Relaxed structures: FeZn6

In FeZn6, one Fe atom in 4 was replaced by Mn, Co or Ni. All runs used one cell of 28 atoms, in which the atoms and the lattice relaxed.

Mn substituting for Fe in FeZn6 (Fm-3m), 1 in 4, spin-polarized, relaxed in PBEsol (VASP):
{"group": "Pm-3m", "cell": {"a": 7.339}, "sites": [["Fe", "3c", 0, 0.5, 0.5], ["Mn", "1a", 0, 0, 0], ["Zn", "12i", 0, 0.2505, 0.2505], ["Zn", "12j", 0.25, 0.25, 0.5]]}

Co substituting for Fe in FeZn6 (Fm-3m), 1 in 4, spin-polarized, relaxed in PBEsol (VASP):
{"group": "Pm-3m", "cell": {"a": 7.335}, "sites": [["Co", "1a", 0, 0, 0], ["Fe", "3c", 0, 0.5, 0.5], ["Zn", "12i", 0, 0.25, 0.25], ["Zn", "12j", 0.25, 0.25, 0.5]]}

Ni substituting for Fe in FeZn6 (Fm-3m), 1 in 4, spin-polarized, relaxed in PBEsol (VASP):
{"group": "Pm-3m", "cell": {"a": 7.339}, "sites": [["Fe", "3c", 0, 0.5, 0.5], ["Ni", "1a", 0, 0, 0], ["Zn", "12i", 0, 0.2511, 0.2511], ["Zn", "12j", 0.2498, 0.2498, 0.5]]}
